Relaxed surfaces of Al2MgTe4 (Aem2)

Miller indices refer to the conventional cell with roughly a = 8.8 Å, b = 8.8 Å, c = 11.8 Å. A slab's termination, or an adsorbate's site, needn't be the most stable one. Unless it was free, the lattice is the bulk crystal's, which may come from another functional.

A (111) slab (8 Al, 4 Mg and 16 Te atoms), relaxed in r2SCAN+rVV10 with the first 12 atoms held:
28
Lattice="7.3565 0 0 2.2913 11.2061 0 0 0 23.995" pbc="T T F"
Te 7.162 4.989 10.034
Te 4.436 10.438 10.09
Al 2.361 4.392 10.599
Mg 7.076 9.946 10.661
Te 3.658 6.552 11.261
Te 6.19 1.087 11.371
Te 2.338 2.63 12.624
Te 6.969 8.212 12.786
Al 4.893 2.212 13.331
Mg 2.252 7.766 13.392
Te 6.086 4.461 13.88
Te 3.553 10.203 13.991
Te 6.824 1.661 7.076
Te 4.683 7.166 7.089
Mg 1.799 1.204 8.279
Al 6.839 6.904 8.349
Te 8.432 8.897 8.328
Te 3.489 3.402 8.484
Al 5.921 2.658 9.215
Al 3.497 8.176 9.184
Al 1.192 3.879 14.738
Al 6.013 9.464 14.875
Te 4.784 0.683 15.506
Al 7.386 0.511 15.583
Te 2.198 6.096 15.63
Mg 4.926 6.111 15.783
Te 1.22 2.323 16.835
Te 6.039 8.191 17.051

A (100) slab (8 Al, 4 Mg and 16 Te atoms), relaxed in r2SCAN+rVV10 with the first 18 atoms held:
28
Lattice="7.3565 0 0 -2.2913 6.9905 0 0 0 31.8953" pbc="T T F"
Te 2.486 0.864 11.454
Al 7.287 0.05 11.568
Al 2.463 3.545 11.568
Te 5.019 4.359 11.683
Al 3.666 0.009 13.702
Te 6.094 1.024 13.669
Te 1.166 4.375 13.669
Mg 2.572 3.467 15.948
Te 5.211 4.219 15.918
Mg -2.252 6.962 15.948
Te 2.679 0.724 15.977
Te 5.99 0.88 18.226
Al 6.198 3.504 18.193
Te 1.271 4.52 18.226
Te 2.486 0.864 20.213
Al 7.287 0.05 20.327
Al 2.463 3.545 20.327
Te 5.019 4.359 20.441
Te 5.204 4.134 6.988
Mg 3.335 5.498 8.247
Al 6.058 3.558 9.286
Te 6.26 0.936 9.379
Te 1.16 4.497 9.546
Te 5.984 1.001 22.349
Te 1.436 4.431 22.517
Al 3.526 0.063 22.609
Mg 0.802 2.003 23.648
Te 2.671 0.639 24.907

A (111) slab (16 Al, 8 Mg and 32 Te atoms), relaxed in r2SCAN+rVV10 with the first 20 atoms held:
56
Lattice="11.438 0 0 -2.9474 14.4147 0 0 0 25.2472" pbc="T T F"
Al 3.302 5.774 10.599
Al 1.829 12.982 10.599
Mg 9.688 2.267 10.661
Mg 8.215 9.475 10.661
Te 5.678 4.936 11.261
Te 4.205 12.144 11.261
Te 0.832 1.36 11.371
Te -0.642 8.568 11.371
Te 1.572 5.444 12.624
Te 0.098 12.651 12.624
Te 7.968 2.025 12.786
Te 6.495 9.232 12.786
Al 1.673 2.856 13.331
Al 0.2 10.064 13.331
Mg 6.586 6.557 13.392
Mg 5.112 13.764 13.392
Te 4.117 2.139 13.88
Te 2.643 9.346 13.88
Te 9.234 5.77 13.991
Te 7.761 12.977 13.991
Te 1.394 0.884 7.089
Te -0.006 8.06 7.054
Te 4.974 11.15 7.126
Mg 0.105 5.69 8.261
Te 7.251 7.645 8.256
Mg -1.455 12.931 8.308
Te 8.711 0.85 8.387
Al 5.07 8.977 8.416
Te 2.617 4.477 8.452
Te 1.039 11.694 8.486
Al 6.657 2.45 8.74
Al 7.171 5.079 9.128
Al 5.652 12.679 9.13
Al 2.268 1.953 9.201
Al 0.764 9.158 9.193
Te 9.62 4.924 10.019
Te 8.054 12.145 10.031
Te 4.716 1.202 10.059
Te 3.233 8.401 10.145
Al 9.111 3.313 14.725
Al 1.086 14.022 14.744
Al 2.457 6.838 14.783
Al 7.587 10.383 14.89
Te 0.163 2.639 15.531
Te -1.356 9.662 15.503
Al 0.521 0.044 15.577
Te 4.886 6.41 15.624
Te 3.481 13.537 15.645
Mg 5.37 3.779 15.71
Mg 4.021 10.827 15.78
Al -1.413 6.977 16.133
Te 0.989 6.407 16.847
Te -0.417 13.67 16.841
Te 7.822 3.424 17.081
Te 6.28 10.186 17.052
Te 8.241 6.074 17.898

A (102) slab (12 Al, 6 Mg and 24 Te atoms), relaxed in r2SCAN+rVV10 with the first 14 atoms held:
42
Lattice="8.6327 0 0 -4.3164 10.5923 0 0 0 28.0046" pbc="T T F"
Te -0.089 6.418 12.086
Te 4.405 6.418 12.086
Mg 0 3.594 12.187
Mg 4.316 3.594 12.187
Al 2.158 0.098 13.334
Te 6.475 2.616 13.572
Te 2.158 2.664 13.605
Te 0.089 9.892 14.449
Te 4.227 9.892 14.449
Al 0 7.29 14.539
Al 4.316 7.29 14.539
Te 2.158 6.301 15.791
Al 6.475 3.811 15.86
Te -2.158 6.489 15.919
Te -0.038 9.901 7.079
Te 4.354 9.901 7.079
Te -2.158 5.666 7.351
Mg -0.011 7.373 7.866
Mg 4.327 7.373 7.866
Te 2.158 5.944 8.735
Al 6.475 3.601 8.834
Te 0.109 2.665 9.513
Te 4.207 2.665 9.513
Al 0.066 10.581 9.483
Al 4.251 10.581 9.483
Te -2.158 9.765 10.828
Al 2.158 7.209 11.001
Te 2.158 9.88 11.043
Mg 4.423 0.115 17.118
Mg 8.526 0.115 17.118
Te 0.011 3.05 17.197
Te 4.305 3.05 17.197
Al 2.158 7.335 18.358
Al 2.158 2.011 18.557
Te -2.158 10.089 18.569
Te 2.158 9.939 18.684
Te -0.128 6.779 19.396
Te 4.444 6.779 19.396
Al -0.199 4.263 19.686
Al 4.516 4.263 19.686
Te 2.158 3.301 20.755
Te 6.475 3.249 21.023

A (110) slab (16 Al, 8 Mg and 32 Te atoms), relaxed in r2SCAN+rVV10:
56
Lattice="11.9142 0 0 0 12.2977 0 0 0 26.8676" pbc="T T F"
Te 1.523 10.372 6.936
Te 4.465 1.922 7.002
Te 1.303 4.579 7.23
Te 4.601 7.459 7.212
Al 2.998 9.07 8.522
Al 2.966 3.137 8.61
Mg 5.341 0.39 8.982
Mg 0.58 11.81 8.964
Al 5.588 6.418 9.244
Al 0.467 5.723 9.272
Te 10.153 10.842 10.116
Te 7.701 7.525 10.222
Te 7.502 1.675 10.31
Te 4.234 10.604 10.293
Te 1.753 1.568 10.428
Te 10.408 4.414 10.426
Te 1.586 7.666 10.413
Te 4.328 4.587 10.547
Al 8.946 0.065 11.83
Mg 5.999 9.197 11.837
Mg 11.664 9.245 11.811
Al 0.15 2.952 11.945
Al 6.027 3.083 11.936
Al 8.95 6.029 12.019
Te 4.253 7.64 13.338
Te 1.559 10.872 13.309
Te 4.457 1.451 13.374
Te 1.655 4.531 13.393
Te 10.414 1.579 13.494
Te 10.21 7.688 13.53
Te 7.612 10.796 13.474
Te 7.516 4.456 13.559
Al 2.993 9.299 14.848
Al 6.107 0.078 14.923
Al 0.07 12.244 14.931
Al 2.989 2.965 15.038
Mg 0.042 6.13 15.031
Mg 5.707 6.083 15.056
Te 10.285 10.741 16.32
Te 7.71 1.462 16.439
Te 4.451 10.914 16.442
Te 7.543 7.662 16.455
Te 1.545 1.355 16.558
Te 10.192 4.724 16.574
Te 1.744 7.803 16.645
Te 4.196 4.486 16.752
Al 11.545 8.909 17.623
Al 6.424 9.605 17.595
Mg 11.299 2.64 17.886
Mg 6.537 3.518 17.903
Al 8.955 6.258 18.346
Al 8.923 12.191 18.257
Te 7.26 10.749 19.638
Te 10.558 7.869 19.655
Te 10.422 1.108 19.866
Te 7.48 4.956 19.932

A (113) slab (16 Al, 8 Mg and 32 Te atoms), relaxed in r2SCAN+rVV10 with the first 30 atoms held:
56
Lattice="11.438 0 0 3.4488 11.8042 0 0 0 29.7656" pbc="T T F"
Te 9.194 5.306 11.594
Te 11.054 11.3 11.662
Al 6.751 4.526 12.051
Mg 8.406 10.449 12.164
Te 5.195 6.644 12.598
Te 3.282 0.734 12.765
Al 4.354 11.545 12.923
Al 2.715 5.7 12.965
Te 10.756 1.823 13.194
Te 12.616 7.817 13.261
Al 8.38 0.893 13.719
Mg 10.034 6.816 13.832
Te 6.649 2.893 14.179
Te 8.314 8.875 14.411
Te 4.463 9.845 14.93
Te 2.874 4.035 14.998
Al 13.458 9.065 15.387
Mg 11.663 3.183 15.5
Te 11.902 11.183 15.934
Te 9.988 5.273 16.101
Al 7.612 4.279 16.259
Al 9.421 10.239 16.301
Te 6.024 6.362 16.529
Te 4.436 0.552 16.597
Al 3.649 5.432 17.055
Mg 5.303 11.355 17.168
Te 13.356 7.432 17.515
Te 11.572 1.61 17.747
Te 7.721 2.58 18.266
Te 9.581 8.574 18.334
Te 8.876 0.617 7.821
Te 4.459 6.967 8.136
Te 11.381 7.933 8.643
Mg 2.146 6.424 9.322
Mg 12.731 10.277 9.516
Al 7.502 1.264 9.737
Te 6.008 3.389 9.747
Te 7.562 9.156 9.782
Al 9.358 7.394 10.103
Al 5.149 8.067 10.307
Te 3.848 10.336 10.61
Mg 3.602 2.639 10.934
Te 1.549 4.388 11.015
Mg 6.92 8.024 18.611
Al 5.373 1.661 18.795
Al 1.195 3.406 19.221
Te 3.76 3.909 19.232
Te 5.199 9.867 19.523
Al 2.747 8.933 19.701
Te 12.651 10.982 19.8
Al 10.276 10.138 20.429
Te 10.813 4.609 20.465
Te 5.201 0.307 20.946
Al 11.755 6.824 21.394
Te 2.814 7.166 21.569
Te 9.911 8.321 22.272
